Relaxed structures: Pnma GeSe(001) on P6222 CrSi2(10-10)

2 cells of GeSe(001) on 3 of CrSi2(10-10), with [010] along [1-21-3]; the film is strained by +1.7% and −1.7% in the plane and −0.4% along its normal. The learned potential PET-MAD placed the film on the substrate, for up to three pairs of terminations. DFT then relaxed up to 6 Å on each side of the interface, with the rest of the substrate held and the rest of the film rigid, and the same atoms of each slab alone.

The interface (54 Cr, 40 Ge, 40 Se and 108 Si atoms), relaxed in r2SCAN+rVV10:
242
Lattice="4.3608 6.3101 0 -8.7215 6.3101 0 0 0 60.48" pbc="T T F"
Cr -7.612 6.338 6.924
Cr -3.251 6.338 6.924
Cr 1.11 6.338 6.924
Si -2.215 2.088 7.331
Si -6.576 8.398 7.331
Si -2.215 8.398 7.331
Si -3.469 4.188 7.83
Si 0.892 4.188 7.83
Si -3.469 10.498 7.83
Si -5.408 6.318 7.87
Si -1.047 6.318 7.87
Si 3.314 6.318 7.87
Cr -0.023 2.137 8.686
Cr -4.383 8.447 8.686
Cr -0.023 8.447 8.686
Si -7.596 6.266 9.229
Si -3.236 6.266 9.229
Si 1.125 6.266 9.229
Si -5.481 4.228 9.304
Si -1.12 4.228 9.304
Si -5.481 10.538 9.304
Si -2.189 2.101 9.844
Si -6.55 8.411 9.844
Si -2.189 8.411 9.844
Cr -3.273 4.21 10.577
Cr 1.088 4.21 10.577
Cr -5.445 6.309 10.559
Cr -1.084 6.309 10.559
Cr 3.277 6.309 10.559
Cr -3.273 10.52 10.577
Si -0.005 2.105 11.154
Si -4.366 8.415 11.154
Si -0.005 8.415 11.154
Si -5.443 4.206 11.8
Si -1.082 4.206 11.8
Si -7.638 6.316 11.777
Si -3.277 6.316 11.777
Si 1.084 6.316 11.777
Si -5.443 10.516 11.8
Cr -2.18 2.103 12.428
Cr -6.541 8.414 12.428
Cr -2.18 8.414 12.428
Si -3.274 4.207 13.056
Si 1.087 4.207 13.056
Si -5.448 6.31 13.056
Si -1.087 6.31 13.056
Si 3.274 6.31 13.056
Si -3.274 10.517 13.056
Si 0 2.103 13.683
Si -4.361 8.414 13.683
Si 0 8.414 13.683
Cr -5.451 4.207 14.316
Cr -1.09 4.207 14.316
Cr -7.631 6.31 14.316
Cr -3.271 6.31 14.316
Cr 1.09 6.31 14.316
Cr -5.451 10.517 14.316
Si -2.18 2.103 14.949
Si -6.541 8.414 14.949
Si -2.18 8.414 14.949
Si -3.267 4.207 15.577
Si 1.093 4.207 15.577
Si -5.454 6.31 15.577
Si -1.093 6.31 15.577
Si 3.267 6.31 15.577
Si -3.267 10.517 15.577
Cr 0 2.103 16.204
Cr -4.361 8.414 16.204
Cr 0 8.414 16.204
Si -5.454 4.207 16.832
Si -1.093 4.207 16.832
Si -7.628 6.31 16.832
Si -3.267 6.31 16.832
Si 1.093 6.31 16.832
Si -5.454 10.517 16.832
Si -2.18 2.103 17.46
Si -6.541 8.414 17.46
Si -2.18 8.414 17.46
Cr -3.271 4.207 18.093
Cr 1.09 4.207 18.093
Cr -5.451 6.31 18.093
Cr -1.09 6.31 18.093
Cr 3.271 6.31 18.093
Cr -3.271 10.517 18.093
Si 0 2.103 18.726
Si -4.361 8.414 18.726
Si 0 8.414 18.726
Si -5.448 4.207 19.353
Si -1.087 4.207 19.353
Si -7.635 6.31 19.353
Si -3.274 6.31 19.353
Si 1.087 6.31 19.353
Si -5.448 10.517 19.353
Cr -2.18 2.103 19.981
Cr -6.541 8.414 19.981
Cr -2.18 8.414 19.981
Si -3.274 4.207 20.609
Si 1.087 4.207 20.609
Si -5.448 6.31 20.609
Si -1.087 6.31 20.609
Si 3.274 6.31 20.609
Si -3.274 10.517 20.609
Si 0 2.103 21.236
Si -4.361 8.414 21.236
Si 0 8.414 21.236
Cr -5.451 4.207 21.869
Cr -1.09 4.207 21.869
Cr -7.631 6.31 21.869
Cr -3.271 6.31 21.869
Cr 1.09 6.31 21.869
Cr -5.451 10.517 21.869
Si -2.18 2.103 22.502
Si -6.541 8.414 22.502
Si -2.18 8.414 22.502
Si -3.267 4.207 23.13
Si 1.093 4.207 23.13
Si -5.454 6.31 23.13
Si -1.093 6.31 23.13
Si 3.267 6.31 23.13
Si -3.267 10.517 23.13
Cr 0 2.113 23.756
Cr -4.362 8.419 23.758
Cr 0 8.423 23.753
Si -5.454 4.2 24.387
Si -1.091 4.2 24.392
Si -7.63 6.317 24.359
Si -3.267 6.315 24.381
Si 1.093 6.319 24.374
Si -5.454 10.508 24.388
Si -2.193 2.107 25.031
Si -6.548 8.412 25.031
Si -2.174 8.41 25.032
Cr -5.456 6.309 25.623
Cr -1.09 6.307 25.628
Cr 3.27 6.306 25.618
Cr -3.272 10.512 25.647
Cr -3.264 4.213 25.656
Cr 1.102 4.214 25.65
Si -0.018 2.11 26.321
Si -4.36 8.411 26.305
Si -0.011 8.42 26.331
Si -7.657 6.293 26.82
Si -5.43 4.204 26.905
Si -1.096 4.236 26.944
Si -3.253 6.3 26.88
Si 1.003 6.312 26.865
Si -5.428 10.538 26.942
Cr -2.231 2.069 27.503
Cr -6.543 8.38 27.509
Cr -2.189 8.385 27.514
Si -5.406 6.277 28.108
Si 1.116 4.168 28.206
Si 3.077 6.331 28.157
Si -3.255 10.4 28.204
Si -1.21 6.303 28.344
Si -3.251 4.209 28.4
Si -0.173 2.158 28.866
Si -4.472 8.439 28.906
Si -0.084 8.49 28.933
Cr -0.995 4.222 29.32
Cr -5.522 4.262 29.282
Cr -5.448 10.698 29.414
Ge -7.683 6.367 29.507
Ge 1.142 4.013 30.693
Se -4.071 7.379 31.045
Ge 0.321 7.346 31.283
Se 2.428 6.046 31.387
Ge -4.156 9.892 31.378
Se -1.717 10.22 31.578
Ge -1.511 3.976 31.664
Ge -6.386 6.538 32.008
Se 0.495 2.65 32.633
Se -3.331 2.84 32.998
Se -1.183 6.125 32.998
Se -4.522 10.404 33.744
Se -5.142 6.293 34.224
Ge 0.658 4.872 34.44
Ge -1.638 1.613 34.539
Ge -4.167 8.39 35.333
Ge -2.392 11.032 35.355
Se -1.04 3.626 35.994
Se 1.135 6.803 36.243
Se -8.336 6.384 36.334
Se -6.156 9.539 36.334
Ge -3.1 4.948 36.807
Ge -0.92 8.103 36.807
Ge -7.461 8.102 38.031
Ge -5.28 11.257 38.031
Se -3.973 3.229 38.502
Se -1.793 6.384 38.502
Se -5.421 6.691 38.616
Se -3.241 9.846 38.616
Ge -1.931 1.823 39.08
Ge 0.249 4.979 39.08
Ge -6.292 4.973 40.308
Ge -4.112 8.128 40.308
Se -1.061 3.538 40.774
Se 1.119 6.693 40.774
Se -8.336 6.384 40.886
Se -6.156 9.539 40.886
Ge -3.1 4.948 41.359
Ge -0.92 8.103 41.359
Ge -7.461 8.102 42.582
Ge -5.28 11.257 42.582
Se -3.973 3.229 43.053
Se -1.793 6.384 43.053
Se -5.421 6.691 43.168
Se -3.241 9.846 43.168
Ge -1.931 1.823 43.631
Ge 0.249 4.979 43.631
Ge -6.292 4.973 44.86
Ge -4.112 8.128 44.86
Se -1.061 3.538 45.326
Se 1.119 6.693 45.326
Se -8.336 6.384 45.438
Se -6.156 9.539 45.438
Ge -3.1 4.948 45.911
Ge -0.92 8.103 45.911
Ge -7.461 8.102 47.134
Ge -5.28 11.257 47.134
Se -3.973 3.229 47.605
Se -1.793 6.384 47.605
Se -5.421 6.691 47.719
Se -3.241 9.846 47.719
Ge -1.937 1.832 48.258
Ge 0.244 4.987 48.258
Ge -6.24 4.93 49.393
Ge -4.06 8.085 49.393
Se -1.074 3.56 49.938
Se 1.106 6.715 49.938
Se -8.311 6.357 50.031
Se -6.131 9.512 50.031
Ge -3.097 4.984 50.586
Ge -0.917 8.139 50.586
Ge 1.236 1.801 51.681
Ge 3.417 4.956 51.681
Se -3.855 3.192 52.249
Se -1.674 6.347 52.249
Se -5.397 6.639 52.187
Se -3.217 9.794 52.187
Ge -5.657 4.475 53.531
Ge -3.477 7.63 53.531

The strained slab of Pnma GeSe(001) alone (40 Ge and 40 Se atoms), relaxed in r2SCAN+rVV10:
80
Lattice="4.3608 6.3101 0 -8.7215 6.3101 0 0 0 38.4" pbc="T T F"
Ge -1.405 1.381 7.676
Ge 0.776 4.535 7.676
Se -8.32 6.402 8.938
Se -6.139 9.557 8.938
Se -1.118 3.523 9.057
Se 1.063 6.678 9.057
Ge -3.22 5.008 9.499
Ge -1.04 8.162 9.499
Ge 1.161 1.885 10.628
Ge 3.341 5.04 10.627
Se -4.07 3.267 11.171
Se -1.89 6.422 11.172
Se -5.533 6.759 11.212
Se -3.353 9.914 11.212
Ge -1.98 1.818 11.774
Ge 0.2 4.973 11.774
Ge -6.399 5.029 12.914
Ge -4.218 8.184 12.915
Se -1.161 3.578 13.454
Se 1.02 6.733 13.454
Se -8.434 6.438 13.564
Se -6.253 9.593 13.564
Ge -3.198 5.002 14.037
Ge -1.017 8.157 14.037
Ge 1.163 1.846 15.26
Ge 3.344 5.001 15.26
Se -4.071 3.283 15.732
Se -1.891 6.438 15.732
Se -5.519 6.746 15.845
Se -3.338 9.901 15.845
Ge -2.029 1.878 16.309
Ge 0.152 5.033 16.309
Ge -6.39 5.027 17.538
Ge -4.21 8.182 17.538
Se -1.159 3.593 18.004
Se 1.022 6.748 18.004
Se -8.434 6.438 18.116
Se -6.253 9.593 18.116
Ge -3.198 5.002 18.589
Ge -1.017 8.157 18.589
Ge 1.163 1.846 19.812
Ge 3.344 5.001 19.812
Se -4.071 3.283 20.283
Se -1.891 6.438 20.283
Se -5.519 6.746 20.397
Se -3.338 9.901 20.397
Ge -2.029 1.878 20.861
Ge 0.152 5.033 20.861
Ge -6.39 5.027 22.09
Ge -4.21 8.182 22.09
Se -1.159 3.593 22.556
Se 1.022 6.748 22.556
Se -8.434 6.438 22.667
Se -6.253 9.593 22.667
Ge -3.198 5.002 23.141
Ge -1.017 8.157 23.141
Ge 1.163 1.846 24.364
Ge 3.344 5.001 24.364
Se -4.071 3.283 24.835
Se -1.891 6.438 24.835
Se -5.519 6.746 24.949
Se -3.338 9.901 24.949
Ge -2.034 1.886 25.488
Ge 0.146 5.041 25.488
Ge -6.338 4.985 26.623
Ge -4.158 8.14 26.623
Se -1.172 3.615 27.168
Se 1.009 6.77 27.168
Se -8.409 6.411 27.261
Se -6.228 9.566 27.261
Ge -3.195 5.039 27.816
Ge -1.015 8.194 27.816
Ge 1.139 1.856 28.911
Ge 3.319 5.011 28.911
Se -5.495 6.694 29.417
Se -3.314 9.849 29.417
Se -3.952 3.246 29.479
Se -1.772 6.401 29.479
Ge -5.755 4.529 30.761
Ge -3.574 7.685 30.761
